Relaxed point defects in BiSb3Se6 (Pmn21)

Each is one defect in a periodic cell, named by the atoms that it adds and removes. Nearby atoms may have rearranged, and its site needn't be the most stable one. Unless it was free, the lattice is the bulk crystal's, which may come from another functional.

One interstitial H atom (Bi6HSb18Se36, charge +1), loosely relaxed in r2SCAN+rVV10:
61
Lattice="0 0 -11.5668 0 -11.9673 0 -12.0853 0 0" pbc="T T T"
Sb -10.009 -1.229 -11.135
Sb -2.06 -1.237 -11.127
Se -10.095 -7.47 -11.017
Se -6.08 -7.487 -11.002
Se -2.069 -7.472 -11.014
Sb -6.035 -1.205 -10.957
Se -10.061 -3.607 -10.074
Se -6.052 -3.645 -10.059
Se -2.009 -3.611 -10.059
Bi -8.084 -8.809 -9.627
Bi -4.053 -8.811 -9.625
Bi -0.027 -8.739 -9.616
Se -12.078 -0.407 -9.378
Se -8.064 -0.459 -9.276
Se -4.013 -0.465 -9.268
Se -8.061 -6.486 -8.033
Se -4.038 -6.486 -8.031
Se -0.005 -6.452 -8.034
Sb -12.039 -2.61 -7.993
Sb -8.04 -2.725 -7.668
Sb -3.974 -2.733 -7.66
Se -10.079 -9.638 -7.279
Se -6.043 -9.627 -7.266
Se -2.006 -9.638 -7.279
Se -10.069 -1.477 -6.459
Se -1.924 -1.52 -6.436
Se -6.003 -1.431 -6.447
Sb -10.053 -7.234 -6.291
Sb -2.054 -7.233 -6.286
Sb -6.054 -7.224 -6.249
Sb -12.072 -10.738 -5.289
Sb -8.036 -10.725 -5.299
Sb -4.021 -10.731 -5.304
Se -8.101 -4.469 -5.21
Se -4.067 -4.474 -5.197
Se -0.064 -4.461 -5.154
Se -12.084 -8.363 -4.254
Se -8.06 -8.336 -4.288
Se -4.027 -8.339 -4.294
H -12.024 -5.599 -4.19
Bi -6.079 -3.172 -3.86
Bi -10.023 -3.123 -3.714
Bi -2.139 -3.144 -3.675
Se -10.051 -11.496 -3.535
Se -6.03 -11.481 -3.535
Se -2.011 -11.494 -3.535
Se -6.045 -5.511 -2.251
Se -10.061 -5.499 -2.241
Se -2.04 -5.511 -2.212
Sb -10.051 -9.261 -1.951
Sb -6.02 -9.256 -1.952
Sb -1.989 -9.263 -1.95
Se -4.053 -2.353 -1.472
Se -8.058 -2.348 -1.496
Se -0.008 -2.342 -1.483
Se -12.049 -10.535 -0.676
Se -8.015 -10.54 -0.675
Se -3.998 -10.541 -0.675
Sb -8.03 -4.774 -0.469
Sb -4.087 -4.775 -0.444
Sb -0.009 -4.758 -0.446

One interstitial H atom (Bi6HSb18Se36, charge -1), loosely relaxed in r2SCAN+rVV10:
61
Lattice="0 0 -11.5668 0 -11.9673 0 -12.0853 0 0" pbc="T T T"
Se -10.115 -7.491 -11.026
Se -6.078 -7.506 -11.004
Se -2.075 -7.514 -11.004
Sb -10.055 -1.216 -11.011
Sb -5.997 -1.165 -10.992
Sb -2.099 -1.133 -10.96
Se -10.075 -3.625 -10.088
Se -6.051 -3.618 -10.134
Se -2.003 -3.579 -10.123
Bi -4.064 -8.993 -9.756
Bi -8.097 -8.838 -9.672
Bi -0.023 -8.848 -9.659
Se -8.05 -0.419 -9.286
Se -4.074 -0.393 -9.278
Se -0.007 -0.424 -9.268
Se -4.095 -6.558 -8.08
Se -8.081 -6.504 -8.072
Se -0.005 -6.505 -8.09
Sb -12.031 -2.7 -7.613
Sb -3.523 -3.502 -7.481
Sb -7.985 -2.675 -7.548
Se -10.081 -9.633 -7.291
Se -6.054 -9.641 -7.278
Se -2.034 -9.628 -7.319
H -2.113 -4.476 -7.215
Se -2.005 -1.498 -6.478
Sb -2.056 -7.2 -6.356
Se -10.046 -1.401 -6.413
Sb -10.105 -7.217 -6.304
Sb -6.111 -7.216 -6.287
Se -6.124 -1.392 -6.339
Sb -7.972 -10.763 -5.352
Sb -12.044 -10.722 -5.317
Sb -3.986 -10.707 -5.332
Se -8.078 -4.493 -5.225
Se -0.009 -4.479 -5.219
Se -4.085 -4.563 -5.04
Se -8.066 -8.339 -4.312
Se -4.024 -8.317 -4.323
Se 0.001 -8.324 -4.33
Bi -6.133 -3.066 -3.852
Bi -10.094 -3.204 -3.738
Bi -1.973 -3.176 -3.71
Se -10.067 -11.471 -3.553
Se -6.015 -11.406 -3.545
Se -1.997 -11.439 -3.546
Se -10.073 -5.537 -2.251
Se -6.054 -5.478 -2.257
Se -2 -5.519 -2.237
Sb -10.053 -9.234 -2.008
Sb -1.965 -9.183 -1.998
Sb -6.055 -9.139 -2.03
Se -12.078 -2.342 -1.54
Se -8.094 -2.321 -1.521
Se -4.031 -2.295 -1.523
Se -4.006 -10.476 -0.781
Se -12.057 -10.518 -0.724
Se -8.019 -10.498 -0.741
Sb -12.05 -4.736 -0.472
Sb -4.072 -4.695 -0.478
Sb -8.002 -4.705 -0.439
